Relaxed structures: Fm-3m Rb2O(111) on Pm-3m BaSnO3(110)

5 cells of Rb2O(111) on 4 of BaSnO3(110), with [1-21] along [001]; the film is strained by +0.4% and −1.6% in the plane and +1.1% along its normal. The learned potential PET-MAD placed the film on the substrate, for up to three pairs of terminations. DFT then relaxed up to 6 Å on each side of the interface, with the rest of the substrate held and the rest of the film rigid, and the same atoms of each slab alone.

The interface (28 Ba, 109 O, 50 Rb and 28 Sn atoms), relaxed in r2SCAN+rVV10:
215
Lattice="-8.2465 0 0 -4.1233 -11.6624 0 0 0 53.76" pbc="T T F"
O -10.307 -7.192 6.662
O -6.184 -7.192 6.662
O -6.184 -1.361 6.662
O -2.061 -1.361 6.662
Ba -8.245 -5.979 7.67
Ba -4.122 -5.979 7.67
Ba -8.245 -0.147 7.67
Ba -4.122 -0.147 7.67
O -8.245 -9.041 7.814
O -4.122 -9.041 7.814
O -8.245 -3.21 7.814
O -4.122 -3.21 7.814
Sn -10.307 -8.688 7.911
Sn -6.183 -8.688 7.911
Sn -6.183 -2.857 7.911
Sn -2.06 -2.857 7.911
O -10.308 -10.358 9.11
O -6.185 -10.358 9.11
O -6.185 -4.527 9.11
O -2.061 -4.527 9.11
O -10.312 -7.433 9.482
O -6.188 -7.433 9.482
O -6.188 -1.601 9.482
O -2.065 -1.601 9.482
O -8.247 -11.645 10.741
O -4.124 -11.645 10.741
Sn -10.309 -5.837 10.745
O -8.247 -5.814 10.741
Sn -6.185 -5.837 10.745
O -4.124 -5.814 10.741
Sn -6.185 -0.006 10.745
Sn -2.062 -0.006 10.745
Ba -8.249 -8.774 10.792
Ba -4.126 -8.774 10.792
Ba -8.249 -2.942 10.792
Ba -4.126 -2.942 10.792
O -10.308 -10.205 12.214
O -6.185 -10.205 12.214
O -10.308 -7.289 12.214
O -6.185 -7.289 12.214
O -6.185 -4.373 12.214
O -2.062 -4.373 12.214
O -6.185 -1.458 12.214
O -2.062 -1.458 12.214
Sn -10.308 -8.747 13.672
O -8.246 -8.747 13.672
Sn -6.185 -8.747 13.672
O -4.123 -8.747 13.672
Ba -8.247 -5.831 13.672
Ba -4.123 -5.831 13.672
O -8.247 -2.916 13.672
Sn -6.185 -2.916 13.672
O -4.123 -2.916 13.672
Sn -2.062 -2.916 13.672
Ba -4.123 0 13.672
Ba 0 0 13.672
O -10.308 -10.205 15.13
O -6.185 -10.205 15.13
O -10.308 -7.289 15.13
O -6.185 -7.289 15.13
O -6.185 -4.373 15.13
O -2.062 -4.373 15.13
O -6.185 -1.458 15.13
O -2.062 -1.458 15.13
Ba -8.246 -8.747 16.588
Ba -4.123 -8.747 16.588
O -8.247 -5.831 16.588
Sn -6.185 -5.831 16.588
O -4.123 -5.831 16.588
Sn -2.062 -5.831 16.588
Ba -8.247 -2.916 16.588
Ba -4.123 -2.916 16.588
Sn -6.185 0 16.588
O -4.123 0 16.588
Sn -2.062 0 16.588
O 0 0 16.588
O -10.308 -10.205 18.045
O -6.185 -10.205 18.045
O -10.308 -7.289 18.045
O -6.185 -7.289 18.045
O -6.185 -4.373 18.045
O -2.062 -4.373 18.045
O -6.185 -1.458 18.045
O -2.062 -1.458 18.045
Sn -10.308 -8.747 19.503
O -8.246 -8.747 19.503
Sn -6.185 -8.747 19.503
O -4.123 -8.747 19.503
Ba -8.247 -5.831 19.503
Ba -4.123 -5.831 19.503
O -8.247 -2.916 19.503
Sn -6.185 -2.916 19.503
O -4.123 -2.916 19.503
Sn -2.062 -2.916 19.503
Ba -4.123 0 19.503
Ba 0 0 19.503
O -10.308 -10.205 20.961
O -6.185 -10.205 20.961
O -10.308 -7.289 20.961
O -6.185 -7.289 20.961
O -6.185 -4.373 20.961
O -2.062 -4.373 20.961
O -6.185 -1.458 20.961
O -2.062 -1.458 20.961
Ba -8.246 -8.782 22.398
Ba -4.127 -8.784 22.401
Sn -10.308 -5.836 22.42
Sn -6.186 -5.837 22.421
Ba -8.249 -2.946 22.407
Ba -4.123 -2.949 22.405
Sn -6.186 -0.01 22.424
Sn -2.061 -0.01 22.425
O -8.246 -5.838 22.456
O -4.124 -5.832 22.461
O -8.246 -0.004 22.459
O -4.124 -0.006 22.459
O -10.312 -7.392 23.773
O -6.186 -7.386 23.784
O -6.185 -1.562 23.785
O -2.067 -1.574 23.77
O -10.305 -10.293 24.001
O -6.191 -10.291 24.002
O -6.202 -4.463 24.004
O -2.048 -4.464 24.008
Sn -10.305 -8.676 25.337
Ba -8.247 -5.896 25.325
Ba -4.114 -5.927 25.322
Ba -4.106 -0.091 25.338
Sn -6.199 -8.665 25.353
Sn -6.181 -2.839 25.363
Sn -2.071 -2.828 25.369
Ba -8.242 -0.08 25.366
O -8.249 -9.006 25.485
O -4.131 -9.021 25.497
O -8.25 -3.189 25.543
O -4.124 -3.207 25.488
O -10.343 -7.17 26.619
O -6.169 -7.143 26.64
O -6.196 -1.316 26.634
O -2.044 -1.259 26.586
Rb -4.258 -8.517 28.462
Rb -8.338 -2.254 28.581
Rb -8.391 -7.292 28.688
Rb -4.834 -4.548 28.982
Rb -4.889 -0.265 28.968
O -7.399 -4.685 30.178
O -7.41 -0.045 30.225
O -7.65 -9.39 30.264
O -3.516 -6.825 30.344
O -3.577 -2.379 30.323
Rb -6.053 -11.619 30.519
Rb -1.918 -4.635 30.765
Rb -10.315 -9.296 31.028
Rb -6.146 -7.064 31.129
Rb -6.177 -2.369 31.244
Rb -11.744 -11.633 33.019
Rb -7.54 -9.453 33.014
Rb -7.589 -4.719 33.043
Rb -3.326 -2.311 33.006
Rb -3.385 -6.924 33.059
O -10.297 -9.338 34.083
O -6.174 -7.006 34.083
O -2.05 -4.674 34.083
O -6.174 -2.341 34.083
O -2.05 -0.009 34.083
Rb -4.799 -9.338 35.061
Rb -8.923 -7.006 35.061
Rb -4.799 -4.674 35.061
Rb -8.923 -2.341 35.061
Rb -4.799 -0.009 35.061
Rb -10.297 -9.338 37.017
Rb -6.174 -7.006 37.017
Rb -2.05 -4.674 37.017
Rb -6.174 -2.341 37.017
Rb -2.05 -0.009 37.017
O -4.799 -9.338 37.995
O -8.923 -7.006 37.995
O -4.799 -4.674 37.995
O -8.923 -2.341 37.995
O -4.799 -0.009 37.995
Rb -7.548 -9.338 38.973
Rb -3.425 -7.006 38.973
Rb -7.548 -4.674 38.973
Rb -3.425 -2.341 38.973
Rb -7.548 -0.009 38.973
Rb -4.799 -9.338 40.93
Rb -8.923 -7.006 40.93
Rb -4.799 -4.674 40.93
Rb -8.923 -2.341 40.93
Rb -4.799 -0.009 40.93
O -7.548 -9.338 41.908
O -3.425 -7.006 41.908
O -7.548 -4.674 41.908
O -3.425 -2.341 41.908
O -7.548 -0.009 41.908
Rb -10.311 -9.339 42.901
Rb -6.188 -7.006 42.901
Rb -2.065 -4.674 42.901
Rb -6.188 -2.341 42.901
Rb -2.065 -0.009 42.901
Rb -7.588 -9.336 44.88
Rb -3.465 -7.004 44.88
Rb -7.588 -4.671 44.88
Rb -3.465 -2.339 44.88
Rb -7.588 -0.007 44.88
O -10.332 -9.336 45.835
O -6.209 -7.004 45.835
O -2.086 -4.672 45.835
O -6.209 -2.339 45.835
O -2.086 -0.007 45.835
Rb -4.865 -9.342 47.017
Rb -8.989 -7.01 47.017
Rb -4.865 -4.677 47.017
Rb -8.989 -2.345 47.017
Rb -4.865 -0.012 47.017

The strained slab of Fm-3m Rb2O(111) alone (25 O and 50 Rb atoms), relaxed in r2SCAN+rVV10:
75
Lattice="-8.2465 0 0 -4.1233 -11.6624 0 0 0 32" pbc="T T F"
Rb -4.755 -9.335 7.075
Rb -8.878 -7.002 7.075
Rb -4.755 -4.67 7.075
Rb -8.878 -2.337 7.075
Rb -4.755 -0.005 7.075
O -7.536 -9.335 8.182
O -3.413 -7.002 8.182
O -7.536 -4.67 8.182
O -3.413 -2.337 8.182
O -7.536 -0.005 8.182
Rb -10.278 -9.334 9.144
Rb -6.155 -7.002 9.144
Rb -2.032 -4.669 9.144
Rb -6.155 -2.337 9.144
Rb -2.032 -0.004 9.144
Rb -7.556 -9.333 11.105
Rb -3.432 -7 11.105
Rb -7.556 -4.668 11.105
Rb -3.432 -2.335 11.105
Rb -7.556 -0.003 11.105
O -10.313 -9.332 12.085
O -6.19 -6.999 12.085
O -2.067 -4.667 12.085
O -6.19 -2.334 12.085
O -2.067 -0.002 12.085
Rb -4.816 -9.332 13.063
Rb -8.939 -6.999 13.063
Rb -4.816 -4.667 13.063
Rb -8.939 -2.334 13.063
Rb -4.816 -0.002 13.063
Rb -10.313 -9.332 15.02
Rb -6.19 -6.999 15.02
Rb -2.067 -4.667 15.02
Rb -6.19 -2.334 15.02
Rb -2.067 -0.002 15.02
O -4.816 -9.332 15.998
O -8.939 -6.999 15.998
O -4.816 -4.667 15.998
O -8.939 -2.334 15.998
O -4.816 -0.002 15.998
Rb -7.564 -9.332 16.976
Rb -3.441 -6.999 16.976
Rb -7.564 -4.667 16.976
Rb -3.441 -2.334 16.976
Rb -7.564 -0.002 16.976
Rb -4.816 -9.332 18.932
Rb -8.939 -6.999 18.932
Rb -4.816 -4.667 18.932
Rb -8.939 -2.334 18.932
Rb -4.816 -0.002 18.932
O -7.564 -9.332 19.91
O -3.441 -6.999 19.91
O -7.564 -4.667 19.91
O -3.441 -2.334 19.91
O -7.564 -0.002 19.91
Rb -10.328 -9.332 20.904
Rb -6.204 -7 20.904
Rb -2.081 -4.667 20.904
Rb -6.204 -2.335 20.904
Rb -2.081 -0.002 20.904
Rb -7.605 -9.33 22.882
Rb -3.481 -6.997 22.882
Rb -7.605 -4.665 22.882
Rb -3.481 -2.332 22.882
Rb -7.605 0 22.882
O -10.349 -9.33 23.837
O -6.225 -6.997 23.837
O -2.102 -4.665 23.837
O -6.225 -2.332 23.837
O -2.102 0 23.837
Rb -4.882 -9.336 25.02
Rb -9.005 -7.003 25.02
Rb -4.882 -4.67 25.02
Rb -9.005 -2.338 25.02
Rb -4.882 -0.006 25.02
